Relaxed point defects in TaNbO4 (C2/m)

Each is one defect in a periodic cell, named by the atoms that it adds and removes. Nearby atoms may have rearranged, and its site needn't be the most stable one. Unless it was free, the lattice is the bulk crystal's, which may come from another functional.

One interstitial Br atom (BrNb12O48Ta12, charge -1), loosely relaxed in r2SCAN:
73
Lattice="4.0499 -5.8076 6.3354 4.0499 5.8076 6.3354 -9.1403 -5.8076 6.4365" pbc="T T T"
O 0.012 -0.031 2.129
O -2.692 -1.944 2.161
Nb -0.511 0.002 4.208
O 1.863 -0.007 4.195
O 0.14 -1.947 4.315
Ta 2.168 -1.945 4.663
Ta 2.176 1.93 4.658
Ta -4.389 -3.861 4.832
O -0.654 -3.967 6.313
Br -3.005 -1.951 6.278
O -0.658 0.067 6.314
O 2.187 -5.835 6.444
O 2.194 -1.944 6.445
O 2.191 1.949 6.439
O -4.568 -4.378 6.543
Ta -7.276 -5.823 8.146
Ta -0.671 -3.908 8.102
Ta -0.672 0.015 8.105
O 1.36 -3.869 8.426
O 1.359 -0.02 8.42
O -0.35 -5.824 8.546
O -2.535 -3.977 8.503
O -5.26 -1.943 8.549
O 4.07 -1.947 8.454
O -2.537 0.083 8.504
O -0.351 1.934 8.536
O 4.062 1.942 8.462
Nb -4.611 -7.75 8.612
O -5.298 -5.837 8.637
Nb 1.993 -5.807 8.558
O -6.979 -3.882 8.641
Nb -4.606 -3.908 8.614
O -0.381 -1.946 8.559
Nb 1.997 -1.944 8.552
Nb 1.992 1.918 8.552
O -6.997 -7.753 8.659
O -0.737 -7.752 10.435
O -0.671 -3.884 10.501
Nb 3.546 -1.945 10.541
O 5.926 -1.945 10.503
O -0.669 -0.008 10.494
Nb 3.54 1.912 10.542
O 5.914 1.924 10.531
Nb -3.025 -7.753 10.559
O 1.469 -5.641 10.588
Nb -3.028 -3.898 10.575
O 4.21 -3.875 10.609
O -2.408 -1.945 10.63
O 1.477 -1.941 10.632
Nb -3.026 0.009 10.579
O 4.211 -0.017 10.608
O 1.469 1.752 10.578
O -2.348 -9.676 10.697
O -5.108 -7.75 10.708
O -2.354 -5.828 10.692
O -5.103 -3.862 10.696
Ta -0.389 -1.945 11.026
Ta 6.225 -0.012 10.997
Ta -0.344 -5.839 11.162
O 3.374 -1.945 12.649
O -3.186 -7.754 12.694
O -3.233 -3.861 12.695
O -3.231 -0.032 12.698
O -0.411 -1.942 12.814
O -0.534 -5.351 12.88
Ta 3.372 -1.946 14.447
Ta -3.21 -7.752 14.483
Ta -3.227 -3.875 14.478
O 1.496 -1.947 14.802
O -2.927 -5.813 14.979
Nb -0.557 -5.785 14.957
O -1.245 -3.857 14.967
O -1.052 -5.827 17.039

One interstitial Br atom (BrNb12O48Ta12, charge +1, atomic moments summing to 1.8 μB), loosely relaxed in r2SCAN:
73
Lattice="4.0499 -5.8076 6.3354 4.0499 5.8076 6.3354 -9.1403 -5.8076 6.4365" pbc="T T T"
O -0.002 -0.226 2.166
Nb -0.491 -0.02 4.207
O 1.834 0.007 4.186
O -2.587 -3.869 4.281
O 0.139 -1.949 4.328
Ta 2.175 -1.91 4.628
Ta 2.172 1.937 4.622
Ta -4.442 -3.87 4.693
O -0.694 -3.874 6.302
O -0.698 0.026 6.301
O 2.148 -1.843 6.416
O 2.15 1.939 6.417
O -4.472 -3.868 6.478
Ta -7.323 -5.777 8.022
Ta -0.679 -3.872 8.082
Ta -0.697 0.003 8.082
O -5.302 -5.799 8.478
O -0.366 -5.81 8.545
Nb 1.993 -5.829 8.501
O -2.535 -3.873 8.48
O 1.397 -3.87 8.462
O -5.303 -1.942 8.479
O -0.366 -1.933 8.546
Nb 1.994 -1.912 8.502
O 4.049 -1.715 8.504
O -2.568 -0.009 8.484
O 1.322 0.005 8.463
Nb 1.997 1.937 8.528
O 4.066 1.933 8.45
O 1.322 3.869 8.464
Nb -4.636 -7.717 8.568
Nb -4.62 -3.871 8.611
O -0.415 1.936 8.57
O -6.973 -7.739 8.669
O -6.913 -3.871 8.729
O -0.684 -7.742 10.534
O -0.627 -3.871 10.523
O 4.136 -3.873 10.515
Nb 3.558 -1.919 10.544
O 5.884 -1.944 10.525
O -0.684 -0.001 10.534
Nb 3.536 1.935 10.53
O 5.946 1.936 10.515
Nb -3.032 -7.708 10.581
O -2.353 -5.791 10.551
O 1.497 -5.809 10.597
Nb -3.04 -3.872 10.576
O -2.353 -1.954 10.556
O 1.497 -1.928 10.598
Nb -3.032 -0.038 10.58
O -5.092 -7.636 10.66
O -5.1 -3.869 10.704
O 4.187 0.01 10.662
Ta -0.362 -5.8 11.022
Ta -0.362 -1.939 11.024
Ta 6.224 -0.023 10.962
O -3.063 -7.301 12.639
O 3.349 -1.968 12.637
O -3.057 -0.438 12.64
O -3.182 -3.875 12.705
O 6.197 -0.086 12.749
O -0.369 -5.782 12.804
O -0.367 -1.955 12.806
Br -4.707 -9.68 12.95
Ta -3.274 -7.774 14.356
Ta 3.353 -1.941 14.418
Ta -3.214 -3.872 14.492
O 1.482 -1.933 14.821
Nb -0.587 -5.831 14.901
O -1.143 -3.87 14.918
O -2.925 -5.811 15.004
O 1.607 -3.873 16.942
O -1.042 -5.911 16.994

One interstitial Br atom (BrNb12O48Ta12, atomic moments summing to 0.9 μB), loosely relaxed in r2SCAN:
73
Lattice="4.0499 -5.8076 6.3354 4.0499 5.8076 6.3354 -9.1403 -5.8076 6.4365" pbc="T T T"
O -0.006 -0.009 2.143
O -2.64 -1.944 2.219
Nb -0.504 0.01 4.238
O 1.848 -0.01 4.2
O 0.088 -1.946 4.275
Ta 2.168 -1.945 4.654
Ta 2.182 1.932 4.653
Ta -4.386 -3.858 4.83
Br -2.971 -1.946 6.247
O -0.654 -3.962 6.322
O -0.655 0.065 6.324
O 2.183 -5.847 6.438
O 2.178 -1.943 6.436
O 2.185 1.96 6.436
O -4.578 -4.345 6.544
Ta -7.283 -5.822 8.145
Ta -0.68 -3.905 8.113
Ta -0.68 0.013 8.115
O 1.365 -3.872 8.413
O 1.364 -0.017 8.413
O -0.335 -5.827 8.542
Nb 1.981 -5.799 8.531
O -2.54 -3.977 8.503
O -5.258 -1.944 8.543
Nb 2.001 -1.944 8.549
O 4.071 -1.948 8.455
O -2.541 0.082 8.503
O -0.336 1.936 8.535
Nb 1.982 1.91 8.529
O 4.045 1.919 8.477
Nb -4.61 -7.752 8.603
O -5.308 -5.842 8.631
O -6.982 -3.885 8.647
Nb -4.608 -3.912 8.621
O -0.376 -1.946 8.56
O -7.032 -7.753 8.654
O -0.729 -7.753 10.439
O -0.66 -3.888 10.5
Nb 3.546 -1.946 10.541
O 5.921 -1.946 10.503
O -0.661 -0.003 10.497
O 5.898 1.926 10.535
Nb -3.027 -7.753 10.561
O 1.49 -5.608 10.573
Nb -3.026 -3.9 10.579
O 4.204 -3.882 10.613
O -2.403 -1.946 10.63
O 1.481 -1.942 10.626
Nb -3.026 0.009 10.581
O 4.205 -0.011 10.614
O 1.488 1.722 10.57
Nb 3.545 1.904 10.571
O -2.34 -9.675 10.694
O -5.116 -7.751 10.702
O -2.34 -5.83 10.694
O -5.099 -3.867 10.703
Ta -0.386 -1.946 11.027
Ta 6.232 -0.015 10.99
Ta -0.335 -5.842 11.164
O -3.189 -7.756 12.69
O -3.236 -3.864 12.698
O 3.393 -1.946 12.657
O -3.236 -0.029 12.7
O -0.403 -1.944 12.814
O -0.535 -5.361 12.879
Ta -3.208 -7.754 14.476
Ta -3.233 -3.879 14.479
Ta 3.369 -1.946 14.454
O 1.501 -1.946 14.801
O -2.932 -5.813 14.983
Nb -0.559 -5.784 14.958
O -1.257 -3.855 14.963
O -1.049 -5.824 17.039
